Relaxed point defects in ZrAl6 (Cmmm)

Each is one defect in a periodic cell, named by the atoms that it adds and removes. Nearby atoms may have rearranged, and its site needn't be the most stable one. Unless it was free, the lattice is the bulk crystal's, which may come from another functional.

One interstitial H atom (Al12HZr2), relaxed in PBEsol with the lattice free:
15
Lattice="0 0 -4.022 -2.0255 -14.4896 0.0001 0.0001 28.9793 -0.0001" pbc="T T T"
Al -0.01 0.044 -4.02
Al -0.01 4.233 -4.02
Al -0.01 8.333 -4.02
Al -0.01 12.405 -4.02
Al -0.01 16.622 -4.02
Al -0.01 20.682 -4.02
Al -0.01 24.763 -4.02
Zr -0.01 2.065 -2.009
Al -0.01 6.241 -2.009
Al -0.01 10.289 -2.009
Al -0.01 14.534 -2.009
Al -0.01 18.692 -2.009
Al -0.01 22.637 -2.009
H -0.01 25.033 -2.009
Zr -0.01 26.982 -2.009
